Relaxed point defects in MgZn5O6 (Cm)

Each is one defect in a periodic cell, named by the atoms that it adds and removes. Nearby atoms may have rearranged, and its site needn't be the most stable one. Unless it was free, the lattice is the bulk crystal's, which may come from another functional.

O in place of one Mg atom (Mg5O37Zn30, charge -2), relaxed in r2SCAN:
72
Lattice="0 -9.6579 0 -8.3641 -4.829 0 3.7172 0 -10.5143" pbc="T T T"
Mg -1.874 -9.68 -10.506
Zn 3.668 -6.475 -10.452
Mg 0.901 -4.862 -10.513
O -3.938 -13.236 -10.418
Zn -1.875 -3.284 -10.446
O 0.917 -4.84 -8.554
O -4.662 -11.221 -8.467
O -1.865 -9.665 -8.542
O -4.658 -8.067 -8.548
O 0.929 -8.039 -8.526
O -1.858 -6.445 -8.527
O -1.807 -3.22 -8.453
O 0.926 -1.639 -8.524
O -4.658 -4.86 -8.199
Zn -5.544 -12.89 -7.933
Zn -2.795 -11.287 -7.879
Zn 0.002 -9.669 -7.932
Zn -2.809 -8.048 -7.906
Zn -5.568 -6.463 -7.901
Zn -0.011 -6.449 -7.888
Zn -2.809 -4.829 -7.89
Zn 2.762 -4.801 -7.875
Zn 0.036 -3.23 -7.827
O -5.598 -12.888 -5.892
O -2.805 -11.268 -5.897
O -5.573 -9.657 -5.921
O 0.004 -9.683 -5.948
O -2.835 -8.085 -5.93
O -5.593 -6.504 -5.883
O -0.029 -6.44 -5.913
O 0.002 -3.264 -5.861
O -2.749 -4.847 -5.847
Mg 1.874 -0.044 -5.356
Zn -0.971 -8.077 -5.339
Zn -3.736 -6.442 -5.265
Zn 1.859 -6.44 -5.326
Zn -3.736 -3.247 -5.264
Zn -0.938 -1.63 -5.27
Mg -3.743 -9.681 -5.248
Zn -6.5 -8.081 -5.196
Mg -0.924 -4.853 -5.208
O -6.506 -11.253 -3.378
O -1.003 -8.086 -3.374
O -6.508 -4.907 -3.407
O -3.762 -9.694 -3.307
O -6.511 -8.11 -3.254
O -3.738 -6.469 -3.276
O -0.931 -4.868 -3.258
O -3.749 -3.243 -3.275
O -0.955 -1.653 -3.316
Zn 0.891 -8.123 -2.926
Zn -4.69 -11.297 -2.564
Zn -1.882 -9.709 -2.596
Zn -4.653 -8.086 -2.567
Zn -1.872 -6.484 -2.608
Zn -4.7 -4.859 -2.62
Zn -1.879 -3.249 -2.611
Zn 0.899 -1.632 -2.599
Zn -7.442 -9.717 -2.543
O -7.167 -12.418 -1.137
O -2.011 -9.698 -0.721
O -7.386 -6.577 -0.726
O -4.648 -4.854 -0.656
O -4.653 -11.29 -0.599
O -7.453 -9.676 -0.59
O -4.655 -8.074 -0.608
O -1.886 -6.444 -0.646
O -1.893 -3.285 -0.647
Zn -2.744 -8.116 -0.004
Zn -5.653 -6.44 -0.005
Zn -0.018 -3.18 -0.018
Zn -2.752 -1.621 -0.005

O in place of one Mg atom (Mg5O37Zn30, charge -4), loosely relaxed in r2SCAN:
72
Lattice="0 -9.6579 0 -8.3641 -4.829 0 3.7172 0 -10.5143" pbc="T T T"
Zn -2.213 -13.003 -10.458
Zn -4.589 -11.613 -10.476
Mg -1.892 -9.702 -10.501
O -4.038 -13.425 -9.522
O -4.633 -8.044 -8.605
O 0.903 -4.839 -8.597
O 0.928 -1.678 -8.553
O -4.637 -11.097 -8.494
O -1.816 -9.641 -8.536
O 0.932 -7.998 -8.548
O -1.963 -6.367 -8.536
O -1.767 -3.199 -8.433
Zn -5.434 -12.901 -8.112
Zn 0.068 -9.672 -7.965
Zn -0.086 -6.422 -7.959
Zn -3.129 -4.747 -8.041
Zn -2.79 -11.299 -7.906
Zn -2.795 -8.042 -7.931
Zn 2.741 -4.77 -7.929
Zn 0.012 -3.257 -7.83
Zn 2.712 -1.845 -7.757
O -5.025 -4.976 -7.381
O 0.138 -9.681 -5.989
O -5.55 -9.601 -5.982
O -2.788 -8.087 -5.954
O -0.07 -6.421 -5.986
O -5.531 -12.7 -5.895
O -2.736 -11.217 -5.901
O 0.001 -3.291 -5.851
O -2.776 -4.825 -5.835
O -5.594 -6.727 -5.701
Mg -6.231 -4.858 -5.616
Zn -0.905 -8.114 -5.399
Zn 1.821 -6.359 -5.443
Zn -3.707 -12.846 -5.27
Mg -3.74 -9.664 -5.27
Zn -3.719 -6.445 -5.272
Zn -0.86 -1.593 -5.321
Mg -0.964 -4.862 -5.234
Zn -6.565 -8.211 -5.052
O -6.421 -4.886 -3.557
O -6.477 -11.144 -3.529
O -0.96 -8.103 -3.437
O -0.91 -1.636 -3.352
O -3.747 -9.68 -3.321
O -0.921 -4.883 -3.274
O -3.709 -3.209 -3.26
O -3.703 -6.47 -3.249
O -6.538 -8.15 -3.131
Zn 0.993 -8.098 -3.008
Zn -7.391 -6.392 -2.67
Zn -4.755 -11.296 -2.565
Zn -1.857 -9.7 -2.621
Zn -4.647 -8.083 -2.565
Zn -1.82 -6.522 -2.605
Zn -4.676 -4.829 -2.623
Zn -1.831 -3.238 -2.633
Zn -7.452 -9.836 -2.451
O -7.126 -12.309 -1.297
O -7.403 -6.5 -0.779
O -2.03 -9.687 -0.741
O -4.675 -4.826 -0.655
O -1.883 -3.274 -0.672
O -4.664 -11.289 -0.609
O -4.679 -8.064 -0.593
O -1.856 -6.457 -0.645
O -7.475 -9.669 -0.53
Zn 0.009 -3.155 -0.08
Zn -2.761 -8.099 -0.016
Zn -5.674 -6.412 -0.015
Mg -2.815 -4.857 -0.039
Zn -2.793 -1.628 -0.036

O in place of one Mg atom (Mg5O37Zn30, charge +1, atomic moments summing to 2.7 μB), loosely relaxed in r2SCAN:
72
Lattice="0 -9.6579 0 -8.3641 -4.829 0 3.7172 0 -10.5143" pbc="T T T"
Zn 0.972 -8.045 -10.508
Zn -1.835 -3.229 -10.505
Zn 0.96 -1.612 -10.5
Zn -1.686 -6.439 -10.442
Zn 3.634 -3.363 -10.439
O -4.646 -11.265 -8.562
O -1.864 -9.67 -8.566
O 0.93 -4.835 -8.562
O -4.64 -8.056 -8.524
O 0.918 -8.05 -8.545
O -1.848 -6.446 -8.525
O -1.842 -3.235 -8.546
O 0.923 -1.626 -8.539
O -4.642 -4.851 -8.381
Zn -2.784 -11.287 -7.888
Zn -0.018 -9.668 -7.884
Zn -2.767 -8.071 -7.869
Zn 2.785 -8.049 -7.933
Zn 2.771 -4.853 -7.865
Zn -2.781 -4.832 -7.878
Zn 0.01 -3.237 -7.855
Zn 2.772 -1.628 -7.872
Zn 0.03 -6.44 -7.847
O -5.586 -12.886 -5.945
O -2.807 -11.263 -5.919
O -5.569 -9.665 -5.906
O 0.005 -9.661 -5.91
O -2.804 -8.057 -5.908
O -5.602 -6.445 -5.89
O -0.006 -6.43 -5.892
O -2.773 -4.833 -5.901
O -0.009 -3.234 -5.888
Zn -3.73 -12.885 -5.275
Zn -0.952 -11.268 -5.283
Mg -3.721 -9.661 -5.271
Mg 1.858 -9.65 -5.288
Zn -0.944 -8.052 -5.272
Zn 1.864 -6.451 -5.271
Zn -3.733 -6.435 -5.271
Zn 1.857 -3.237 -5.261
Mg -0.934 -4.833 -5.247
O -6.492 -11.251 -3.298
O -3.725 -9.653 -3.317
O -6.505 -8.039 -3.253
O -0.933 -8.041 -3.291
O -3.727 -6.431 -3.283
O -6.52 -4.811 -3.312
O -0.936 -4.825 -3.287
O -3.734 -3.216 -3.291
O -0.952 -1.606 -3.284
Zn 0.909 -1.589 -2.801
Zn -4.63 -11.25 -2.626
Zn -1.866 -9.641 -2.628
Zn -4.621 -8.05 -2.627
Zn 0.92 -8.026 -2.65
Zn -1.868 -6.434 -2.63
Zn -4.666 -4.825 -2.64
Zn 0.91 -4.831 -2.63
Zn -1.88 -3.223 -2.635
O -7.306 -12.694 -0.742
O -4.631 -11.279 -0.656
O -2.026 -9.663 -0.717
O -7.408 -9.637 -0.656
O -4.655 -8.057 -0.651
O -1.87 -6.416 -0.654
O -4.636 -4.833 -0.664
O -1.861 -3.232 -0.657
O -7.445 -6.423 -0.632
O -8.056 -5.304 -0.178
Mg -5.557 -9.676 -0.001
Zn -0.018 -6.441 -0.009
Mg -2.794 -4.824 0

O in place of one Mg atom (Mg5O37Zn30, charge -1, atomic moments summing to 0.9 μB), loosely relaxed in r2SCAN:
72
Lattice="0 -9.6579 0 -8.3641 -4.829 0 3.7172 0 -10.5143" pbc="T T T"
Zn 3.644 -6.331 -10.476
Zn -1.705 -3.225 -10.468
O -1.865 -9.666 -8.553
O 0.915 -4.861 -8.563
O -4.655 -11.282 -8.534
O -4.664 -8.089 -8.543
O 0.915 -8.054 -8.536
O -1.867 -6.445 -8.536
O -1.85 -3.229 -8.527
O 0.908 -1.647 -8.538
O -4.666 -4.854 -8.25
Zn -2.79 -11.279 -7.888
Zn -0.005 -9.677 -7.896
Zn -2.806 -8.05 -7.894
Zn 2.779 -8.076 -7.891
Zn -0.02 -6.466 -7.878
Zn -2.815 -4.841 -7.883
Zn 2.761 -4.848 -7.882
Zn 0.011 -3.253 -7.865
Zn 2.782 -1.64 -7.9
O -5.602 -12.879 -5.871
O -2.805 -11.266 -5.922
O -5.578 -9.681 -5.926
O 0.008 -9.671 -5.919
O -2.803 -8.069 -5.917
O -5.598 -6.469 -5.89
O -0.018 -6.437 -5.902
O -2.757 -4.839 -5.866
O -0.013 -3.26 -5.906
Mg -3.734 -9.667 -5.281
Zn -0.943 -8.065 -5.278
Zn -3.734 -6.44 -5.27
Zn 1.846 -6.444 -5.256
Zn -3.729 -3.238 -5.269
Zn 1.854 -3.246 -5.26
Zn -0.938 -1.629 -5.29
Mg 1.864 -0.023 -5.29
Mg -0.929 -4.845 -5.231
O -6.512 -11.261 -3.27
O -3.736 -9.656 -3.346
O -6.493 -8.069 -3.31
O -0.934 -8.059 -3.298
O -3.727 -6.446 -3.286
O -6.51 -4.835 -3.324
O -0.924 -4.845 -3.276
O -3.727 -3.222 -3.283
O -0.946 -1.633 -3.333
Zn 0.926 -8.066 -2.737
Zn -4.624 -11.249 -2.619
Zn -1.868 -9.691 -2.614
Zn -7.437 -9.631 -2.589
Zn -4.644 -8.068 -2.589
Zn -1.872 -6.457 -2.628
Zn -4.665 -4.838 -2.628
Zn -1.86 -3.226 -2.62
Zn 0.903 -1.616 -2.626
O -7.382 -6.603 -0.752
O -7.302 -12.674 -0.702
O -4.657 -11.251 -0.653
O -2.041 -9.694 -0.744
O -1.87 -6.443 -0.659
O -4.641 -4.843 -0.661
O -1.89 -3.288 -0.652
O -7.413 -9.667 -0.632
O -4.645 -8.035 -0.634
O -7.92 -13.777 -0.012
Mg -5.558 -9.635 -0.003
Zn -2.749 -8.108 -0.009
Zn -5.657 -6.424 -0.01
Mg -2.811 -4.871 -0.004
Zn -0.022 -3.177 -0.011
Zn -2.736 -1.618 -0.009

O in place of one Mg atom (Mg5O37Zn30, charge -3, atomic moments summing to 0.9 μB), loosely relaxed in r2SCAN:
72
Lattice="0 -9.6579 0 -8.3641 -4.829 0 3.7172 0 -10.5143" pbc="T T T"
Zn -4.627 -11.508 -10.478
Zn -2.051 -3.323 -10.463
O -4.154 -13.536 -9.568
O -1.826 -9.63 -8.552
O -4.641 -8.067 -8.597
O 0.931 -7.999 -8.557
O 0.908 -4.831 -8.585
O 0.903 -1.661 -8.558
O -4.636 -11.13 -8.507
O -1.932 -6.372 -8.548
O -1.81 -3.193 -8.479
Zn -5.481 -12.874 -8.077
Zn 0.048 -9.651 -7.96
Zn -3.039 -4.759 -8.03
Zn -2.782 -11.255 -7.895
Zn -2.795 -8.026 -7.931
Zn -0.063 -6.425 -7.938
Zn 2.742 -4.79 -7.889
Zn -0.008 -3.252 -7.846
Zn 2.706 -1.808 -7.825
O -4.917 -4.955 -7.519
O 0.113 -9.666 -5.986
O -2.785 -8.071 -5.955
O -0.038 -6.415 -5.964
O -5.555 -12.728 -5.906
O -2.749 -11.217 -5.911
O -5.56 -9.624 -5.941
O -2.754 -4.815 -5.866
O -0.009 -3.269 -5.877
O -5.593 -6.655 -5.78
Mg -6.297 -4.843 -5.54
Zn -0.905 -8.087 -5.374
Zn -3.715 -12.857 -5.298
Zn -0.873 -11.243 -5.318
Mg -3.73 -9.651 -5.271
Zn -3.715 -6.424 -5.291
Zn 1.837 -6.382 -5.332
Mg -0.947 -4.85 -5.24
Zn 1.806 -3.324 -5.118
O -6.44 -4.881 -3.513
O -6.498 -11.217 -3.394
O -0.951 -8.09 -3.41
O -0.916 -1.627 -3.353
O -3.746 -9.677 -3.327
O -3.705 -6.466 -3.273
O -0.924 -4.862 -3.282
O -3.715 -3.211 -3.288
O -6.526 -8.124 -3.189
Zn 0.964 -8.121 -2.898
Zn -4.694 -11.283 -2.567
Zn -1.856 -9.691 -2.619
Zn -4.646 -8.078 -2.572
Zn -1.829 -6.501 -2.622
Zn -7.41 -6.397 -2.648
Zn -4.669 -4.832 -2.633
Zn -1.845 -3.222 -2.638
Zn -7.454 -9.75 -2.503
O -7.216 -12.545 -1.092
O -7.396 -6.554 -0.765
O -2.041 -9.695 -0.745
O -1.861 -6.457 -0.659
O -4.649 -4.846 -0.664
O -1.88 -3.282 -0.675
O -4.67 -11.306 -0.61
O -7.458 -9.713 -0.57
O -4.672 -8.069 -0.609
Zn 0.006 -3.204 -0.075
Mg -5.595 -9.696 -0.001
Zn -2.758 -8.103 -0.026
Zn -5.663 -6.424 -0.026
Mg -2.802 -4.864 -0.029
Zn -2.78 -1.635 -0.042

O in place of one Zn atom (Mg6O37Zn29, charge +2), loosely relaxed in r2SCAN:
72
Lattice="0 -9.6579 0 -8.3641 -4.829 0 3.7172 0 -10.5143" pbc="T T T"
Mg 3.69 -9.656 -10.503
O -4.577 -10.693 -8.603
O -1.792 -9.656 -8.579
O -4.568 -8.275 -8.597
O 0.938 -8.038 -8.551
O 0.666 -4.823 -8.637
O -1.905 -6.458 -8.544
O -4.671 -4.899 -8.537
O -1.945 -3.178 -8.528
O 0.946 -1.648 -8.548
O -5.231 -9.589 -8.141
Zn 0.037 -9.688 -7.88
Zn -0.004 -6.422 -7.876
Zn -2.8 -4.839 -7.874
Zn -0.028 -3.236 -7.873
Zn 2.761 -1.705 -7.855
Zn -2.666 -11.202 -7.803
Zn 2.654 -8.292 -7.766
Zn -2.648 -8.084 -7.817
O -5.567 -12.905 -5.887
O -2.801 -11.257 -5.89
O 0.041 -9.672 -5.915
O -2.779 -8.088 -5.894
O -5.564 -6.457 -5.92
O -0.009 -6.46 -5.911
O -2.772 -4.847 -5.914
O -0.024 -3.223 -5.908
O -5.581 -9.668 -5.669
Zn -3.694 -6.461 -5.263
Zn 1.846 -6.444 -5.264
Mg -0.924 -4.847 -5.265
Zn -3.688 -3.243 -5.253
Zn 1.84 -3.234 -5.269
Zn -0.914 -1.607 -5.251
Mg -3.713 -9.663 -5.209
Zn -0.9 -8.074 -5.244
Mg -6.491 -4.866 -5.213
O -6.514 -11.306 -3.273
O -3.73 -9.662 -3.254
O -0.934 -8.059 -3.265
O -6.529 -8.023 -3.283
O -3.736 -6.441 -3.289
O -6.527 -4.83 -3.267
O -0.935 -4.839 -3.3
O -3.726 -3.233 -3.286
O -0.952 -1.605 -3.281
Zn 0.932 -4.836 -2.697
Zn -7.447 -12.894 -2.583
Zn -4.646 -11.283 -2.621
Zn -1.885 -9.658 -2.603
Zn -4.667 -8.048 -2.628
Zn -1.88 -6.444 -2.641
Zn -4.67 -4.833 -2.626
Zn -1.867 -3.231 -2.638
Zn 0.901 -1.602 -2.621
O -4.659 -11.275 -0.651
O -7.382 -9.644 -0.719
O -4.659 -8.038 -0.659
O -1.885 -6.418 -0.657
O -4.672 -4.817 -0.665
O -1.863 -3.234 -0.66
O -7.483 -12.853 -0.587
O -1.865 -9.658 -0.636
O -7.46 -6.418 -0.636
Zn -0.026 -6.369 -0.168
Zn 0.004 -3.232 -0.162
Zn -5.59 -12.877 -0.001
Zn -2.801 -11.277 -0.017
Mg -5.545 -9.655 -0.027
Zn -2.806 -8.045 -0.022
Zn -5.58 -6.428 -0.011
Mg -2.818 -4.818 -0.023

O in place of one Zn atom (Mg6O37Zn29, charge -2), loosely relaxed in r2SCAN:
72
Lattice="0 -9.6579 0 -8.3641 -4.829 0 3.7172 0 -10.5143" pbc="T T T"
Mg -1.883 -9.697 -10.508
Mg 1.018 -4.895 -10.465
Zn 0.95 -8.099 -10.437
O 2.268 -6.483 -10.382
O -4.641 -4.811 -8.558
O 0.948 -1.602 -8.563
O -1.85 -9.676 -8.541
O -4.65 -8.036 -8.538
O -1.849 -6.436 -8.525
O 0.907 -4.788 -8.494
O -1.827 -3.204 -8.523
O 0.889 -8.097 -8.445
O -4.621 -11.26 -8.217
Zn -0.027 -9.709 -7.853
Zn -2.788 -8.063 -7.923
Zn 2.791 -8.016 -7.905
Zn -5.556 -6.422 -7.924
Zn 0.027 -6.43 -7.893
Zn -2.791 -4.808 -7.916
Zn 2.788 -4.843 -7.902
Zn 0.017 -3.185 -7.876
Zn -2.786 -11.28 -7.849
O -5.572 -6.415 -5.96
O -5.578 -12.919 -5.876
O 0.041 -9.698 -5.892
O -5.551 -9.614 -5.876
O -2.764 -8.069 -5.938
O 0.018 -6.417 -5.912
O -2.751 -4.821 -5.935
O 0.022 -3.196 -5.907
O -2.75 -11.255 -5.829
Zn -3.719 -12.876 -5.265
Zn -6.454 -11.259 -5.306
Mg -3.705 -9.651 -5.254
Zn -0.885 -8.066 -5.332
Zn -3.716 -6.44 -5.333
Mg -0.896 -4.8 -5.32
Zn -6.479 -8.021 -5.25
Mg -6.482 -4.848 -5.247
Zn -0.909 -1.617 -5.192
O -0.848 -8.094 -3.367
O -3.717 -6.443 -3.384
O -0.873 -4.794 -3.384
O -6.456 -11.257 -3.336
O -3.675 -9.642 -3.29
O -6.45 -8.016 -3.298
O -6.442 -4.864 -3.314
O -3.688 -3.232 -3.278
O -0.891 -1.619 -3.229
Zn -1.769 -6.45 -2.904
Zn -7.358 -12.867 -2.607
Zn -4.616 -11.265 -2.621
Zn -7.399 -9.669 -2.605
Zn -1.824 -9.64 -2.61
Zn -4.601 -8.031 -2.567
Zn -7.376 -6.434 -2.562
Zn -4.613 -4.856 -2.562
Zn -1.827 -3.251 -2.601
O -2.386 -6.452 -1.115
O -7.291 -13.038 -0.745
O -4.598 -11.246 -0.657
O -7.315 -9.513 -0.742
O -1.824 -9.667 -0.649
O -4.641 -8.085 -0.599
O -7.438 -6.406 -0.604
O -4.58 -4.82 -0.598
O -1.843 -3.261 -0.64
Mg -8.338 -14.412 -0.005
Zn -5.574 -12.853 -0.006
Zn -8.319 -8.106 -0.013
Zn -5.557 -6.428 -0.012
Zn -2.746 -1.637 -0.026

O in place of one Zn atom (Mg6O37Zn29, charge -4), loosely relaxed in r2SCAN:
72
Lattice="0 -9.6579 0 -8.3641 -4.829 0 3.7172 0 -10.5143" pbc="T T T"
Zn 1.156 -7.82 -10.467
Mg 1.136 -5.05 -10.449
O 2.414 -6.385 -9.501
O -1.823 -9.716 -8.593
O -4.706 -8.015 -8.568
O -1.894 -6.472 -8.553
O -4.669 -4.68 -8.561
O -1.849 -3.205 -8.574
O 0.934 -1.594 -8.603
O 0.838 -8.142 -8.458
O 0.746 -4.718 -8.483
Zn -5.512 -12.517 -8.054
Zn 2.709 -4.919 -8.06
Zn -2.826 -8.13 -8.018
Zn 0.034 -6.455 -7.961
Zn -2.801 -4.824 -7.97
Zn 2.799 -1.517 -7.984
Zn -0.009 -9.705 -7.844
Zn -0.01 -3.123 -7.833
Zn -2.592 -11.306 -7.723
O -4.372 -10.988 -7.349
O -2.822 -8.203 -6.043
O -0.054 -6.46 -5.952
O -5.606 -6.388 -6.026
O -2.754 -4.859 -5.996
O -5.588 -12.906 -5.877
O 0.061 -9.711 -5.872
O 0.01 -3.177 -5.875
O -5.762 -9.558 -5.82
O -2.557 -11.374 -5.654
Mg -3.843 -9.865 -5.532
Zn -3.718 -6.527 -5.509
Zn -0.966 -8.107 -5.392
Mg -0.902 -4.808 -5.364
Zn 1.849 -6.439 -5.334
Zn -3.721 -3.247 -5.295
Zn -6.496 -7.946 -5.196
Mg -6.456 -4.825 -5.249
Zn -0.782 -1.606 -5.021
O -3.781 -6.49 -3.6
O -3.715 -9.681 -3.425
O -0.878 -8.126 -3.426
O -0.865 -4.808 -3.424
O -6.483 -11.285 -3.338
O -6.414 -4.868 -3.301
O -3.674 -3.29 -3.279
O -6.46 -7.996 -3.241
O -0.869 -1.621 -3.078
Zn -1.822 -6.471 -2.941
Zn -4.61 -11.298 -2.699
Zn -7.396 -12.895 -2.637
Zn -7.398 -9.678 -2.619
Zn -1.912 -9.63 -2.631
Zn -4.533 -8.029 -2.598
Zn -4.51 -4.97 -2.553
Zn -1.828 -3.298 -2.579
Zn -7.337 -6.411 -2.494
O -2.556 -6.419 -1.27
O -7.331 -12.994 -0.76
O -4.589 -11.266 -0.722
O -1.842 -9.613 -0.658
O -7.311 -9.515 -0.744
O -4.619 -8.115 -0.633
O -4.586 -4.818 -0.594
O -1.845 -3.291 -0.617
O -7.423 -6.375 -0.544
Zn -5.571 -12.875 -0.068
Zn -2.736 -1.62 -0.066
Mg -8.359 -14.381 -0.008
Mg -5.561 -9.706 -0.042
Zn -8.318 -8.092 -0.033
Zn -5.488 -6.468 -0.038

O in place of one Zn atom (Mg6O37Zn29, charge +1, atomic moments summing to 0.9 μB), loosely relaxed in r2SCAN:
72
Lattice="0 -9.6579 0 -8.3641 -4.829 0 3.7172 0 -10.5143" pbc="T T T"
Mg 3.693 -9.658 -10.504
O -4.565 -10.744 -8.611
O -1.787 -9.654 -8.578
O -4.549 -8.255 -8.602
O 0.647 -4.823 -8.633
O 0.948 -8.038 -8.548
O -1.901 -6.465 -8.544
O -4.666 -4.908 -8.541
O -1.954 -3.178 -8.54
O 0.951 -1.648 -8.548
O -5.235 -9.601 -8.158
Zn 0.038 -9.689 -7.882
Zn 0.003 -6.43 -7.866
Zn -2.791 -4.842 -7.879
Zn -0.037 -3.229 -7.871
Zn 2.771 -1.727 -7.872
Zn -2.675 -11.202 -7.81
Zn 2.673 -8.289 -7.784
Zn -2.653 -8.086 -7.815
O -5.565 -12.915 -5.9
O -2.799 -11.243 -5.891
O 0.035 -9.67 -5.916
O -2.783 -8.086 -5.887
O -0.019 -6.461 -5.902
O -5.569 -6.449 -5.935
O -2.774 -4.847 -5.92
O -0.033 -3.222 -5.906
O -5.592 -9.667 -5.682
Zn -3.706 -6.455 -5.261
Zn 1.845 -6.455 -5.267
Mg -0.928 -4.845 -5.263
Zn -3.684 -3.235 -5.26
Zn 1.834 -3.225 -5.27
Mg -3.725 -9.66 -5.212
Zn -0.911 -8.077 -5.221
Mg -6.498 -4.867 -5.219
Zn -0.922 -1.605 -5.232
O -6.519 -11.306 -3.277
O -3.729 -9.657 -3.257
O -0.94 -8.058 -3.251
O -6.526 -8.021 -3.284
O -3.733 -6.439 -3.293
O -6.522 -4.829 -3.276
O -0.936 -4.841 -3.305
O -3.72 -3.225 -3.296
O -0.949 -1.607 -3.266
Zn 0.933 -4.834 -2.695
Zn -7.446 -12.894 -2.588
Zn -4.654 -11.28 -2.629
Zn -1.89 -9.664 -2.591
Zn -4.668 -8.044 -2.625
Zn -1.88 -6.441 -2.632
Zn -4.664 -4.829 -2.629
Zn -1.865 -3.236 -2.635
Zn 0.911 -1.602 -2.613
O -4.655 -11.265 -0.654
O -7.378 -9.643 -0.717
O -4.653 -8.04 -0.651
O -4.674 -4.812 -0.672
O -1.863 -3.239 -0.654
O -7.485 -12.86 -0.59
O -1.863 -9.658 -0.622
O -7.454 -6.416 -0.63
O -1.883 -6.408 -0.647
Zn -0.021 -6.37 -0.159
Zn 0.007 -3.235 -0.154
Zn -5.59 -12.869 -0.009
Mg -5.549 -9.653 -0.023
Zn -2.799 -8.038 -0.02
Zn -5.571 -6.425 -0.009
Mg -2.826 -4.816 -0.012
Zn -2.799 -1.623 -0.016

O in place of one Zn atom (Mg6O37Zn29, charge -1, atomic moments summing to 0.9 μB), loosely relaxed in r2SCAN:
72
Lattice="0 -9.6579 0 -8.3641 -4.829 0 3.7172 0 -10.5143" pbc="T T T"
Zn 0.871 -8.191 -10.472
Mg 1.023 -4.803 -10.462
O -1.851 -9.659 -8.558
O -4.646 -4.826 -8.552
O 0.944 -1.594 -8.552
O -4.651 -8.035 -8.54
O 0.931 -8.045 -8.534
O -1.858 -6.443 -8.529
O 0.924 -4.816 -8.519
O -1.826 -3.23 -8.531
O -4.632 -11.259 -8.304
Zn -5.548 -12.861 -7.893
Zn -2.78 -11.287 -7.898
Zn -5.57 -9.662 -7.891
Zn -0.017 -9.664 -7.885
Zn -2.795 -8.06 -7.89
Zn -5.558 -6.43 -7.889
Zn 0.002 -6.429 -7.882
Zn -2.801 -4.822 -7.886
Zn 0.02 -3.199 -7.881
O -5.586 -12.913 -5.893
O -2.756 -11.264 -5.884
O 0.035 -9.67 -5.922
O -5.558 -9.637 -5.888
O -2.786 -8.067 -5.908
O -5.573 -6.421 -5.924
O 0 -6.427 -5.912
O -2.773 -4.833 -5.907
O 0.011 -3.228 -5.913
Zn -3.725 -12.871 -5.266
Zn -6.479 -11.269 -5.292
Mg -3.71 -9.673 -5.265
Zn -0.91 -8.064 -5.298
Zn -6.489 -8.038 -5.264
Zn -3.723 -6.444 -5.27
Mg -0.919 -4.82 -5.288
Zn -0.903 -1.614 -5.252
Mg -6.494 -4.841 -5.248
O -6.486 -11.268 -3.325
O -3.691 -9.666 -3.299
O -0.889 -8.084 -3.324
O -6.501 -8.043 -3.307
O -3.711 -6.464 -3.289
O -6.461 -4.86 -3.313
O -0.931 -4.837 -3.335
O -3.699 -3.235 -3.283
O -0.891 -1.623 -3.28
Zn -1.82 -6.475 -2.787
Zn -7.387 -12.875 -2.589
Zn -4.641 -11.281 -2.627
Zn -1.837 -9.678 -2.63
Zn -4.661 -8.078 -2.62
Zn -7.392 -6.437 -2.575
Zn 0.923 -4.858 -2.621
Zn -4.641 -4.842 -2.573
Zn -1.835 -3.227 -2.625
O -2.094 -6.507 -0.789
O -7.295 -13.055 -0.726
O -4.624 -11.253 -0.658
O -1.82 -9.674 -0.66
O -7.362 -9.514 -0.744
O -1.847 -3.209 -0.664
O -4.657 -8.083 -0.643
O -7.424 -6.417 -0.618
O -4.534 -4.854 -0.617
O -0.908 -6.036 -0.056
Mg -8.331 -14.446 0.001
Mg -5.627 -9.704 -0.004
Zn -8.339 -8.069 -0.01
Zn -5.559 -6.419 -0.004
Zn -5.565 -3.233 -0.011
Zn -2.777 -1.622 -0.014

O in place of one Zn atom (Mg6O37Zn29, charge -3, atomic moments summing to 0.9 μB), loosely relaxed in r2SCAN:
72
Lattice="0 -9.6579 0 -8.3641 -4.829 0 3.7172 0 -10.5143" pbc="T T T"
Zn 1.039 -7.977 -10.475
Mg 1.135 -5.008 -10.437
O 2.566 -6.341 -9.596
O -1.82 -9.677 -8.582
O -4.692 -8.012 -8.561
O -1.901 -6.451 -8.563
O -4.676 -4.715 -8.58
O -1.832 -3.21 -8.576
O 0.94 -1.588 -8.596
O 0.86 -8.09 -8.493
O 0.797 -4.739 -8.477
Zn 2.836 -7.773 -8.089
Zn -2.823 -8.095 -7.971
Zn 2.723 -4.868 -8.011
Zn -2.819 -4.806 -7.96
Zn 0.007 -9.681 -7.861
Zn -0.012 -6.433 -7.936
Zn 2.802 -1.531 -7.95
Zn -2.605 -11.285 -7.777
Zn -0.001 -3.131 -7.841
O -4.437 -11.089 -7.529
O -2.828 -8.146 -5.994
O -5.591 -6.392 -5.986
O -2.775 -4.845 -5.983
O -5.615 -12.913 -5.91
O 0.041 -9.696 -5.895
O -5.709 -9.564 -5.861
O -0.053 -6.445 -5.946
O -0.006 -3.187 -5.882
O -2.618 -11.32 -5.728
Mg -3.811 -9.785 -5.431
Zn -0.961 -8.09 -5.362
Zn -3.722 -6.485 -5.392
Zn -3.75 -12.877 -5.332
Zn 1.857 -6.437 -5.347
Mg -6.48 -4.825 -5.255
Mg -0.926 -4.809 -5.338
Zn -6.509 -7.966 -5.221
Zn -0.829 -1.602 -5.075
O -3.737 -6.468 -3.454
O -6.496 -11.277 -3.358
O -3.714 -9.672 -3.395
O -0.881 -8.121 -3.402
O -0.894 -4.817 -3.399
O -6.482 -8.003 -3.269
O -6.436 -4.865 -3.311
O -3.69 -3.26 -3.312
O -0.884 -1.627 -3.129
Zn -1.805 -6.474 -2.857
Zn -4.639 -11.289 -2.694
Zn -7.401 -12.88 -2.629
Zn -7.422 -9.684 -2.622
Zn -1.892 -9.644 -2.632
Zn -4.596 -8.053 -2.617
Zn -4.578 -4.893 -2.573
Zn -1.844 -3.282 -2.591
Zn -7.362 -6.416 -2.515
O -2.3 -6.502 -1.077
O -7.285 -13.036 -0.761
O -7.294 -9.517 -0.757
O -4.588 -11.271 -0.72
O -1.832 -9.66 -0.664
O -4.622 -8.113 -0.65
O -7.424 -6.399 -0.567
O -4.527 -4.859 -0.611
O -1.834 -3.295 -0.629
Zn -5.516 -6.466 -0.05
Zn -5.53 -3.244 -0.07
Zn -2.737 -1.647 -0.066
Mg -8.346 -14.407 -0.025
Mg -5.564 -9.713 -0.036
Zn -8.308 -8.113 -0.031
